Relaxed structures from a DFT study of a vacancy of Hf next to interstitial H in HfZrO4 (Pc)

They can include metastable forms and reference structures, such as a clean host or a free molecule. Learned potentials proposed many of the starting structures, and made any amorphous part.

A periodic cell (HHf23O96Zr24, charge -1), relaxed in HSE06:
144
Lattice="-5.2703 -10.0914 5.0721 -5.2277 5.0457 -10.1443 5.2845 -5.0457 -10.1443" pbc="T T T"
Zr 0.028 -1.218 -17.791
O -1.51 -5.03 -16.611
O -1.356 -0.072 -16.436
O 0.257 -2.432 -16.054
O -3.186 -2.852 -15.935
Hf -2.383 -6.183 -15.203
Hf -2.545 -1.141 -15.116
O -3.839 -5.242 -13.964
O -1.266 -4.882 -13.901
H 0.164 -3.426 -13.892
O -3.836 -0.154 -13.947
O -1.202 0.215 -13.943
O -4.468 -2.834 -13.468
O -4.505 -7.906 -13.416
O -1.858 -7.249 -13.418
O -1.858 -2.153 -13.428
O 0.667 -2.945 -13.213
Zr -2.729 -8.874 -12.666
Zr -5.378 -6.228 -12.687
Zr -0.111 -6.15 -12.733
Zr -2.718 -3.908 -12.726
Zr 2.515 -3.931 -12.671
Zr -2.76 1.218 -12.683
Zr -0.162 -1.122 -12.639
O -3.988 -10.173 -11.413
O -1.372 -9.889 -11.395
O -3.998 -5.229 -11.415
O 3.878 -4.876 -11.383
O -1.353 -4.826 -11.384
O -4.012 -0.197 -11.448
O -1.394 0.185 -11.406
O 1.259 -5.244 -11.344
O -5.984 -7.305 -10.919
O -0.686 -7.219 -10.862
O -3.316 -2.861 -10.879
O 1.943 -2.856 -10.855
O -5.967 -2.222 -10.913
O -3.318 2.198 -10.933
O -3.319 -7.868 -10.842
O -0.679 -2.16 -10.831
Hf -2.436 -1.2 -10.153
Hf -5.061 1.148 -10.194
Hf -2.429 -11.195 -10.121
Hf -5.054 -8.913 -10.135
Hf 0.21 -8.888 -10.148
Hf -2.397 -6.2 -10.142
Hf 2.851 -6.233 -10.097
Hf -5.037 -3.857 -10.128
Hf 0.222 -3.86 -10.131
O -3.822 -0.18 -8.951
O -3.848 -10.289 -8.853
O -1.204 -9.894 -8.874
O -3.794 -5.221 -8.873
O -6.418 -4.885 -8.889
O -1.158 -4.861 -8.867
O 4.102 -4.848 -8.85
O -6.428 0.177 -8.925
O -1.194 0.167 -8.877
O 1.482 -5.225 -8.833
O -4.458 2.181 -8.495
O -1.965 -12.283 -8.368
O -7.16 -2.222 -8.397
O -4.544 -7.916 -8.339
O 0.73 -7.901 -8.341
O -7.156 -7.21 -8.347
O -1.912 -7.214 -8.321
O 3.433 -7.242 -8.291
O -4.534 -2.862 -8.328
O 0.753 -2.875 -8.305
O -1.901 -2.184 -8.342
Zr -0.159 -11.275 -7.602
Zr -2.779 -8.889 -7.585
Zr 2.513 -8.941 -7.62
Zr -5.391 -6.213 -7.602
Zr -0.134 -6.223 -7.608
Zr 2.528 -3.892 -7.565
Zr -8.02 -3.844 -7.591
Zr -2.783 -3.843 -7.585
Zr -0.143 -1.187 -7.604
Zr -2.822 1.098 -7.636
Zr -5.389 -1.13 -7.529
O -3.844 -0.332 -6.453
O -4.046 -10.257 -6.313
O 1.156 -10.231 -6.344
O -1.437 -9.917 -6.33
O -9.288 -5.228 -6.32
O -4.031 -5.241 -6.326
O 1.2 -5.217 -6.309
O -6.659 -4.877 -6.331
O -1.403 -4.864 -6.335
O -1.365 0.249 -6.319
O -3.594 2.413 -5.977
O -0.718 -12.284 -5.803
O -3.338 -7.897 -5.789
O -5.962 -7.248 -5.808
O -0.688 -7.237 -5.806
O 1.944 -2.893 -5.766
O -8.599 -2.835 -5.811
O -5.949 -2.219 -5.782
O -0.712 -2.165 -5.817
O -3.304 -2.913 -5.737
Hf 0.196 -13.949 -5.069
Hf -2.455 -11.281 -5.062
Hf 0.176 -8.92 -5.074
Hf -7.692 -6.244 -5.062
Hf -2.446 -6.21 -5.074
Hf 0.14 -3.837 -5.079
Hf -2.494 -1.128 -5.077
Hf -5.081 -8.907 -5.044
Hf -5.064 -3.872 -5.042
O -3.823 -10.273 -3.795
O -1.194 -9.907 -3.809
O -3.82 -5.254 -3.795
O -9.051 -5.22 -3.799
O -6.444 -4.89 -3.796
O -1.198 -4.882 -3.818
O -1.183 0.169 -3.797
O -3.752 -0.268 -3.696
O -1.918 -12.279 -3.264
O -4.546 -7.925 -3.256
O -7.153 -7.259 -3.287
O -1.915 -7.251 -3.291
O 0.713 -2.855 -3.288
O -1.883 -2.219 -3.263
O -4.556 -2.887 -3.235
Zr -2.782 -8.916 -2.524
Zr -5.431 -6.244 -2.522
Zr -0.176 -6.247 -2.54
Zr -2.796 -3.851 -2.538
Zr -0.158 -1.19 -2.525
O -4.026 -10.297 -1.252
O -1.405 -9.928 -1.26
O -4.059 -5.237 -1.252
O -1.421 -4.886 -1.288
O -3.394 -7.89 -0.747
O -6.094 -7.259 -0.717
O -3.321 -2.874 -0.686
O -0.721 -2.194 -0.731
Hf -2.459 -11.264 0.006
Hf -5.094 -8.924 0
Hf -2.46 -6.225 0.005
O -3.827 -10.257 1.267
O -3.85 -5.246 1.264
O -4.593 -7.91 1.805

A periodic cell (HHf23O96Zr24, charge -3), relaxed in HSE06:
144
Lattice="-5.2703 -10.0914 5.0721 -5.2277 5.0457 -10.1443 5.2845 -5.0457 -10.1443" pbc="T T T"
Zr -0.08 -1.18 -17.767
O -1.495 -4.994 -16.597
O -1.385 0.158 -16.478
O -0.655 -2.11 -15.894
H -0.263 -2.926 -15.567
Hf -2.394 -6.179 -15.207
Hf -2.441 -1.172 -15.188
O -3.862 -5.255 -13.963
O -3.814 -0.177 -13.955
O -1.195 0.208 -13.959
O -1.312 -4.897 -13.907
O -4.533 -7.921 -13.4
O -1.876 -7.268 -13.422
O -4.519 -2.875 -13.42
O -1.932 -2.134 -13.365
O 0.735 -2.885 -13.018
Zr -0.123 -6.129 -12.757
Zr -2.743 -8.898 -12.669
Zr -5.373 -6.222 -12.673
Zr -2.723 -3.897 -12.722
Zr 2.434 -3.89 -12.693
Zr -2.75 1.181 -12.688
Zr -0.142 -1.213 -12.649
O -4.034 -10.23 -11.415
O -1.391 -9.914 -11.405
O 1.244 -5.255 -11.354
O -3.985 -5.226 -11.406
O 3.877 -4.859 -11.405
O -1.355 -4.829 -11.387
O -4.007 -0.185 -11.435
O -1.392 0.202 -11.392
O -3.319 -7.889 -10.851
O -5.94 -7.235 -10.853
O -0.695 -7.227 -10.864
O -5.936 -2.188 -10.885
O -3.321 2.196 -10.896
O -3.305 -2.856 -10.838
O -0.68 -2.137 -10.761
O 2.007 -2.92 -10.696
Hf 0.191 -8.902 -10.152
Hf -5.055 1.168 -10.168
Hf -2.444 -11.299 -10.149
Hf -5.065 -8.925 -10.137
Hf -2.401 -6.211 -10.145
Hf 2.827 -6.212 -10.136
Hf 0.215 -3.852 -10.139
Hf -5.027 -3.846 -10.124
Hf -2.44 -1.161 -10.121
O -3.827 -10.29 -8.878
O -1.183 -9.886 -8.865
O -3.797 -5.223 -8.869
O -6.417 -4.874 -8.879
O -1.171 -4.86 -8.87
O 4.087 -4.858 -8.876
O -3.843 -0.147 -8.927
O -6.444 0.201 -8.917
O -1.18 0.167 -8.87
O 1.451 -5.233 -8.848
O -7.155 -2.203 -8.382
O -4.544 2.203 -8.389
O -1.916 -12.276 -8.346
O -4.542 -7.924 -8.329
O 0.702 -7.911 -8.339
O -7.163 -7.212 -8.33
O -1.922 -7.216 -8.323
O 3.349 -7.209 -8.308
O -4.542 -2.865 -8.305
O 0.703 -2.885 -8.273
O -1.928 -2.164 -8.302
Zr -0.158 -11.274 -7.613
Zr -2.777 -8.922 -7.608
Zr 2.491 -8.928 -7.61
Zr -5.39 -6.225 -7.603
Zr -0.14 -6.223 -7.607
Zr 2.485 -3.863 -7.596
Zr -8.01 -3.842 -7.592
Zr -2.781 -3.843 -7.577
Zr -0.153 -1.172 -7.592
Zr -5.381 -1.111 -7.537
Zr -2.827 1.182 -7.524
O -3.839 -0.372 -6.438
O -4.022 -10.285 -6.315
O 1.171 -10.25 -6.342
O -1.422 -9.909 -6.329
O -9.283 -5.23 -6.33
O -4.03 -5.246 -6.324
O 1.217 -5.225 -6.32
O -6.653 -4.874 -6.33
O -1.399 -4.869 -6.336
O -1.325 0.236 -6.318
O -3.271 2.287 -5.924
O -0.697 -12.263 -5.778
O -3.337 -7.911 -5.788
O 1.93 -7.907 -5.778
O -5.952 -7.244 -5.803
O -0.71 -7.234 -5.796
O -8.591 -2.852 -5.797
O 1.937 -2.867 -5.765
O -5.95 -2.208 -5.778
O -0.708 -2.175 -5.792
O -3.295 -2.93 -5.711
Hf 0.192 -13.956 -5.083
Hf -2.446 -11.277 -5.05
Hf -5.083 -8.931 -5.058
Hf 0.167 -8.922 -5.075
Hf -7.686 -6.24 -5.06
Hf -2.45 -6.22 -5.075
Hf 0.169 -3.851 -5.071
Hf -2.482 -1.128 -5.071
Hf -5.066 -3.864 -5.041
O -3.828 -10.281 -3.792
O -1.213 -9.904 -3.8
O -3.823 -5.253 -3.795
O -9.068 -5.224 -3.807
O -6.446 -4.882 -3.801
O -1.196 -4.878 -3.82
O -1.181 0.17 -3.813
O -3.766 -0.298 -3.703
O -4.54 -7.929 -3.255
O -7.142 -7.246 -3.299
O -1.921 -7.232 -3.273
O 0.712 -2.865 -3.27
O -1.924 -12.247 -3.213
O -4.567 -2.891 -3.228
O -1.887 -2.212 -3.24
Zr -2.777 -8.916 -2.526
Zr -5.416 -6.243 -2.523
Zr -0.153 -6.234 -2.547
Zr -2.799 -3.85 -2.535
Zr -0.166 -1.176 -2.529
O -4.007 -10.29 -1.253
O -1.387 -9.901 -1.254
O -4.038 -5.225 -1.258
O -1.404 -4.867 -1.285
O -3.331 -7.907 -0.728
O -5.919 -7.201 -0.686
O -3.329 -2.873 -0.689
O -0.721 -2.176 -0.712
Hf -2.443 -11.259 0.007
Hf -5.075 -8.919 0.007
Hf -2.446 -6.215 0.003
O -3.817 -10.26 1.271
O -3.844 -5.242 1.264
O -4.569 -7.919 1.827

A periodic cell (HHf23O96Zr24, charge -1), relaxed in DD-r2SCAN (20.5% exact exchange):
144
Lattice="-5.2573 -10.0683 5.0593 -5.2122 5.0342 -10.1186 5.2723 -5.0342 -10.1186" pbc="T T T"
Zr 0.031 -1.215 -17.737
O -1.494 -5.012 -16.561
O -1.338 -0.063 -16.386
O 0.249 -2.421 -15.985
O -3.172 -2.849 -15.877
Hf -2.372 -6.163 -15.161
Hf -2.528 -1.136 -15.075
O -3.83 -5.235 -13.926
O -1.261 -4.862 -13.869
H 0.177 -3.412 -13.865
O -3.824 -0.161 -13.91
O -1.197 0.22 -13.904
O -4.495 -7.897 -13.367
O -1.857 -7.218 -13.368
O -4.459 -2.837 -13.418
O -1.854 -2.138 -13.38
O 0.663 -2.949 -13.166
Zr -5.357 -6.211 -12.65
Zr -0.104 -6.132 -12.699
Zr -2.705 -3.898 -12.689
Zr -2.714 -8.854 -12.631
Zr 2.516 -3.92 -12.636
Zr -0.152 -1.119 -12.602
Zr -2.746 1.214 -12.645
O -3.965 -10.154 -11.378
O -1.355 -9.863 -11.36
O -3.974 -5.22 -11.38
O -1.337 -4.811 -11.352
O -3.987 -0.199 -11.412
O -1.376 0.19 -11.371
O 1.269 -5.235 -11.311
O 3.882 -4.859 -11.349
O -5.96 -7.284 -10.875
O -5.944 -2.211 -10.869
O -3.301 2.19 -10.886
O -3.303 -7.854 -10.796
O -0.676 -7.198 -10.817
O -3.299 -2.856 -10.833
O 1.945 -2.85 -10.815
O -0.669 -2.15 -10.786
Hf -5.043 1.145 -10.163
Hf -2.419 -11.166 -10.091
Hf -5.036 -8.895 -10.105
Hf 0.214 -8.868 -10.116
Hf -2.387 -6.182 -10.113
Hf 2.848 -6.214 -10.068
Hf 0.227 -3.853 -10.102
Hf -5.02 -3.849 -10.097
Hf -2.425 -1.191 -10.121
O -6.403 -4.865 -8.863
O -3.815 -0.185 -8.922
O -6.414 0.186 -8.9
O -1.194 0.176 -8.852
O -3.839 -10.271 -8.829
O -1.203 -9.862 -8.849
O -3.787 -5.216 -8.849
O 1.476 -5.218 -8.809
O -1.158 -4.84 -8.843
O 4.09 -4.83 -8.824
O -4.453 2.167 -8.455
O -7.141 -2.205 -8.363
O -1.96 -12.243 -8.332
O -4.535 -7.907 -8.303
O 0.723 -7.892 -8.304
O -7.139 -7.183 -8.311
O -1.911 -7.184 -8.285
O 3.419 -7.213 -8.254
O -4.525 -2.864 -8.292
O 0.749 -2.877 -8.27
O -1.899 -2.166 -8.306
Zr -0.152 -11.247 -7.577
Zr -2.765 -8.868 -7.561
Zr 2.512 -8.919 -7.596
Zr -5.37 -6.197 -7.578
Zr -0.129 -6.206 -7.584
Zr -7.991 -3.835 -7.568
Zr -2.769 -3.835 -7.562
Zr -0.138 -1.181 -7.58
Zr -2.812 1.098 -7.607
Zr 2.527 -3.881 -7.541
Zr -5.37 -1.124 -7.506
O -3.826 -0.333 -6.427
O -4.021 -10.236 -6.292
O 1.166 -10.211 -6.321
O -1.42 -9.888 -6.308
O -9.249 -5.218 -6.299
O -4.007 -5.231 -6.305
O 1.21 -5.207 -6.288
O -6.628 -4.861 -6.309
O -1.387 -4.848 -6.314
O -1.351 0.25 -6.298
O -3.586 2.403 -5.935
O -0.71 -12.252 -5.771
O -3.322 -7.882 -5.757
O -5.939 -7.226 -5.775
O -0.679 -7.215 -5.774
O -8.57 -2.831 -5.78
O -5.928 -2.211 -5.751
O -0.701 -2.156 -5.784
O -3.287 -2.909 -5.704
O 1.947 -2.888 -5.733
Hf 0.201 -13.918 -5.051
Hf 0.18 -8.901 -5.057
Hf -2.435 -6.193 -5.056
Hf 0.145 -3.83 -5.062
Hf -2.482 -1.125 -5.058
Hf -2.444 -11.25 -5.045
Hf -5.064 -8.889 -5.027
Hf -7.668 -6.225 -5.045
Hf -5.047 -3.863 -5.026
O -3.816 -10.256 -3.783
O -1.194 -9.875 -3.797
O -9.03 -5.213 -3.788
O -3.814 -5.248 -3.783
O -6.43 -4.869 -3.784
O -1.198 -4.862 -3.806
O -1.18 0.175 -3.785
O -3.742 -0.268 -3.689
O -7.142 -7.229 -3.262
O -1.914 -7.222 -3.268
O 0.707 -2.86 -3.263
O -1.917 -12.239 -3.242
O -4.539 -7.917 -3.233
O -4.548 -2.888 -3.213
O -1.881 -2.202 -3.238
Zr -2.77 -8.896 -2.513
Zr -5.412 -6.228 -2.511
Zr -0.171 -6.23 -2.529
Zr -2.784 -3.843 -2.527
Zr -0.15 -1.184 -2.513
O -1.39 -9.9 -1.25
O -1.406 -4.869 -1.279
O -4.004 -10.275 -1.244
O -4.038 -5.226 -1.243
O -3.38 -7.873 -0.729
O -6.073 -7.241 -0.699
O -3.305 -2.87 -0.665
O -0.712 -2.183 -0.71
Hf -2.449 -11.235 0.011
Hf -5.077 -8.905 0.006
Hf -2.45 -6.207 0.009
O -3.82 -10.241 1.266
O -3.844 -5.24 1.264
O -4.583 -7.902 1.815

A periodic cell (HHf23O96Zr24, charge -3), relaxed in DD-r2SCAN (20.5% exact exchange):
144
Lattice="-5.2573 -10.0683 5.0593 -5.2122 5.0342 -10.1186 5.2723 -5.0342 -10.1186" pbc="T T T"
Zr -0.077 -1.179 -17.722
O -1.481 -4.976 -16.556
O -1.369 0.159 -16.44
O -0.646 -2.106 -15.839
H -0.28 -2.935 -15.522
Hf -2.386 -6.16 -15.174
Hf -2.433 -1.167 -15.155
O -3.855 -5.249 -13.934
O -1.309 -4.874 -13.886
O -3.811 -0.184 -13.928
O -1.198 0.215 -13.931
O -4.526 -7.914 -13.358
O -1.879 -7.235 -13.379
O -4.515 -2.879 -13.378
O -1.934 -2.116 -13.322
O 0.713 -2.904 -12.951
Zr -0.12 -6.109 -12.732
Zr -2.713 -3.886 -12.694
Zr 2.433 -3.884 -12.665
Zr -2.74 1.177 -12.661
Zr -2.732 -8.877 -12.641
Zr -5.355 -6.207 -12.644
Zr -0.138 -1.21 -12.62
O -4.011 -10.212 -11.388
O -1.377 -9.887 -11.38
O -3.965 -5.217 -11.381
O -1.342 -4.814 -11.365
O 3.878 -4.843 -11.381
O -3.986 -0.188 -11.41
O -1.377 0.204 -11.369
O 1.254 -5.251 -11.331
O -3.307 2.187 -10.859
O -3.305 -7.876 -10.812
O -5.918 -7.215 -10.815
O -0.688 -7.206 -10.827
O -3.291 -2.853 -10.8
O -5.916 -2.179 -10.849
O 2.012 -2.92 -10.654
O -0.672 -2.123 -10.717
Hf -2.439 -11.271 -10.127
Hf -5.051 -8.908 -10.115
Hf 0.191 -8.883 -10.13
Hf -2.394 -6.193 -10.124
Hf 2.821 -6.196 -10.114
Hf -5.014 -3.84 -10.102
Hf 0.217 -3.844 -10.123
Hf -2.434 -1.155 -10.099
Hf -5.041 1.163 -10.146
O -3.826 -10.278 -8.86
O -3.794 -5.219 -8.854
O -6.407 -4.855 -8.862
O -1.175 -4.839 -8.857
O 4.07 -4.841 -8.86
O -3.841 -0.156 -8.909
O -6.436 0.209 -8.902
O -1.186 0.178 -8.853
O -1.188 -9.857 -8.85
O 1.44 -5.228 -8.835
O -7.142 -2.187 -8.355
O -4.538 2.186 -8.361
O -1.922 -12.237 -8.314
O -4.537 -7.919 -8.3
O 0.693 -7.904 -8.31
O -7.151 -7.185 -8.301
O -1.924 -7.188 -8.295
O 3.334 -7.181 -8.278
O -4.537 -2.869 -8.277
O -1.931 -2.147 -8.273
O 0.694 -2.89 -8.246
Zr -0.156 -11.246 -7.598
Zr -2.768 -8.904 -7.593
Zr 2.485 -8.907 -7.595
Zr -5.374 -6.21 -7.588
Zr -0.139 -6.207 -7.594
Zr 2.48 -3.856 -7.585
Zr -7.986 -3.835 -7.576
Zr -2.77 -3.836 -7.564
Zr -0.152 -1.168 -7.579
Zr -5.367 -1.108 -7.523
Zr -2.819 1.177 -7.508
O -3.822 -0.378 -6.425
O -4.001 -10.268 -6.302
O 1.177 -10.23 -6.328
O -1.408 -9.883 -6.316
O -9.247 -5.222 -6.316
O -4.01 -5.237 -6.313
O 1.225 -5.218 -6.31
O -6.625 -4.859 -6.316
O -1.385 -4.854 -6.324
O -1.313 0.238 -6.306
O -3.258 2.272 -5.895
O -0.69 -12.23 -5.752
O -3.324 -7.897 -5.763
O 1.928 -7.893 -5.753
O -5.932 -7.224 -5.778
O -0.704 -7.213 -5.772
O -8.564 -2.849 -5.773
O -5.932 -2.2 -5.755
O -0.699 -2.167 -5.768
O -3.28 -2.928 -5.687
O 1.938 -2.867 -5.741
Hf 0.192 -13.926 -5.073
Hf 0.167 -8.904 -5.066
Hf -7.667 -6.222 -5.051
Hf -2.443 -6.203 -5.066
Hf 0.169 -3.845 -5.064
Hf -2.472 -1.126 -5.062
Hf -2.439 -11.249 -5.041
Hf -5.07 -8.914 -5.049
Hf -5.052 -3.857 -5.033
O -3.826 -10.264 -3.789
O -1.217 -9.874 -3.797
O -9.051 -5.219 -3.803
O -3.822 -5.248 -3.793
O -6.437 -4.861 -3.798
O -1.202 -4.858 -3.817
O -1.183 0.176 -3.809
O -3.76 -0.298 -3.707
O -7.132 -7.217 -3.282
O -1.924 -7.204 -3.258
O 0.703 -2.87 -3.256
O -1.926 -12.206 -3.195
O -4.536 -7.922 -3.239
O -4.562 -2.892 -3.214
O -1.888 -2.194 -3.223
Zr -2.769 -8.897 -2.524
Zr -5.401 -6.227 -2.52
Zr -0.152 -6.218 -2.545
Zr -2.79 -3.842 -2.534
Zr -0.161 -1.172 -2.527
O -3.988 -10.271 -1.253
O -1.375 -9.874 -1.254
O -4.019 -5.217 -1.258
O -1.392 -4.851 -1.286
O -3.319 -7.893 -0.717
O -5.9 -7.18 -0.672
O -3.316 -2.873 -0.675
O -0.715 -2.166 -0.701
Hf -2.438 -11.232 0.003
Hf -5.062 -8.901 0.003
Hf -2.441 -6.198 -0.002
O -3.815 -10.244 1.262
O -3.843 -5.238 1.254
O -4.566 -7.912 1.831

A periodic cell (HHf23O96Zr24, charge -1), relaxed in r2SCAN:
144
Lattice="-5.2808 -10.1022 5.078 -5.2348 5.0511 -10.1561 5.2962 -5.0511 -10.1561" pbc="T T T"
Zr 0.036 -1.222 -17.802
O -1.5 -5.027 -16.618
O -1.346 -0.063 -16.445
O 0.237 -2.432 -16.041
O -3.182 -2.856 -15.933
Hf -2.382 -6.186 -15.22
Hf -2.536 -1.138 -15.132
O -3.84 -5.256 -13.977
O -3.837 -0.164 -13.962
O -1.198 0.225 -13.955
O -1.258 -4.873 -13.925
H 0.166 -3.434 -13.908
O -4.483 -2.85 -13.466
O -4.517 -7.925 -13.418
O -1.868 -7.237 -13.416
O -1.864 -2.144 -13.431
O 0.663 -2.961 -13.213
Zr -2.725 -8.884 -12.68
Zr -5.379 -6.232 -12.7
Zr -0.102 -6.152 -12.749
Zr -2.716 -3.912 -12.74
Zr 2.529 -3.932 -12.686
Zr -0.15 -1.121 -12.653
Zr -2.756 1.219 -12.694
O -4.008 -0.201 -11.453
O -3.984 -10.185 -11.416
O -1.363 -9.893 -11.399
O 1.273 -5.254 -11.352
O -3.995 -5.237 -11.419
O 3.896 -4.875 -11.388
O -1.344 -4.827 -11.393
O -1.384 0.191 -11.411
O -5.987 -7.31 -10.913
O -0.678 -7.224 -10.853
O -3.313 -2.864 -10.871
O 1.955 -2.857 -10.852
O -5.97 -2.222 -10.907
O -3.314 2.199 -10.924
O -3.317 -7.876 -10.833
O -0.671 -2.161 -10.824
Hf 0.217 -8.897 -10.155
Hf -2.396 -6.202 -10.153
Hf -2.433 -1.196 -10.163
Hf -5.064 1.147 -10.204
Hf -2.427 -11.201 -10.13
Hf -5.056 -8.923 -10.145
Hf 2.865 -6.236 -10.108
Hf -5.04 -3.861 -10.137
Hf 0.23 -3.866 -10.143
O -3.827 -0.191 -8.957
O -3.851 -10.307 -8.86
O -1.203 -9.893 -8.881
O -3.798 -5.235 -8.881
O -6.427 -4.879 -8.896
O -1.158 -4.852 -8.876
O 4.114 -4.844 -8.856
O -6.437 0.187 -8.932
O -1.193 0.179 -8.886
O 1.488 -5.238 -8.842
O -4.478 2.167 -8.487
O -1.972 -12.282 -8.363
O -7.177 -2.211 -8.394
O -4.558 -7.935 -8.334
O 0.723 -7.922 -8.334
O -7.175 -7.204 -8.342
O -1.922 -7.206 -8.317
O 3.432 -7.236 -8.288
O -4.55 -2.876 -8.323
O 0.749 -2.889 -8.302
O -1.911 -2.17 -8.337
Zr -0.151 -11.285 -7.607
Zr -2.776 -8.897 -7.591
Zr 2.525 -8.948 -7.627
Zr -5.392 -6.217 -7.609
Zr -0.127 -6.226 -7.616
Zr 2.542 -3.896 -7.571
Zr -8.026 -3.848 -7.598
Zr -2.78 -3.848 -7.593
Zr -0.136 -1.187 -7.612
Zr -2.822 1.1 -7.641
Zr -5.392 -1.127 -7.536
O -3.846 -0.334 -6.446
O -4.041 -10.271 -6.311
O 1.17 -10.246 -6.34
O -1.429 -9.921 -6.328
O -9.294 -5.237 -6.318
O -4.027 -5.249 -6.325
O 1.212 -5.225 -6.309
O -6.66 -4.876 -6.329
O -1.396 -4.864 -6.335
O -1.359 0.252 -6.319
O -3.598 2.413 -5.957
O -0.712 -12.296 -5.79
O -3.336 -7.905 -5.776
O -5.965 -7.253 -5.795
O -0.682 -7.242 -5.793
O 1.956 -2.895 -5.753
O -8.607 -2.838 -5.799
O -5.953 -2.219 -5.768
O -0.705 -2.167 -5.805
O -3.301 -2.915 -5.724
Hf 0.203 -13.967 -5.071
Hf -2.453 -11.289 -5.066
Hf 0.182 -8.93 -5.077
Hf -7.7 -6.246 -5.066
Hf -2.445 -6.212 -5.078
Hf 0.147 -3.843 -5.084
Hf -2.491 -1.127 -5.081
Hf -5.085 -8.918 -5.048
Hf -5.067 -3.875 -5.047
O -3.827 -10.292 -3.796
O -1.193 -9.905 -3.811
O -3.826 -5.269 -3.796
O -9.063 -5.234 -3.801
O -6.453 -4.882 -3.798
O -1.198 -4.876 -3.82
O -1.182 0.178 -3.8
O -3.756 -0.27 -3.707
O -1.929 -12.278 -3.254
O -7.177 -7.252 -3.275
O -1.927 -7.244 -3.281
O 0.706 -2.872 -3.277
O -4.563 -7.945 -3.245
O -4.571 -2.899 -3.225
O -1.894 -2.207 -3.25
Zr -2.781 -8.926 -2.524
Zr -0.171 -6.252 -2.541
Zr -5.435 -6.248 -2.524
Zr -2.796 -3.856 -2.538
Zr -0.15 -1.189 -2.525
O -1.4 -9.933 -1.252
O -1.416 -4.885 -1.281
O -4.026 -10.311 -1.245
O -4.06 -5.245 -1.243
O -3.397 -7.896 -0.73
O -6.105 -7.269 -0.699
O -3.32 -2.877 -0.665
O -0.715 -2.195 -0.712
Hf -2.459 -11.272 0.008
Hf -5.098 -8.935 0.003
Hf -2.461 -6.228 0.008
O -3.833 -10.277 1.271
O -3.856 -5.261 1.27
O -4.608 -7.931 1.821
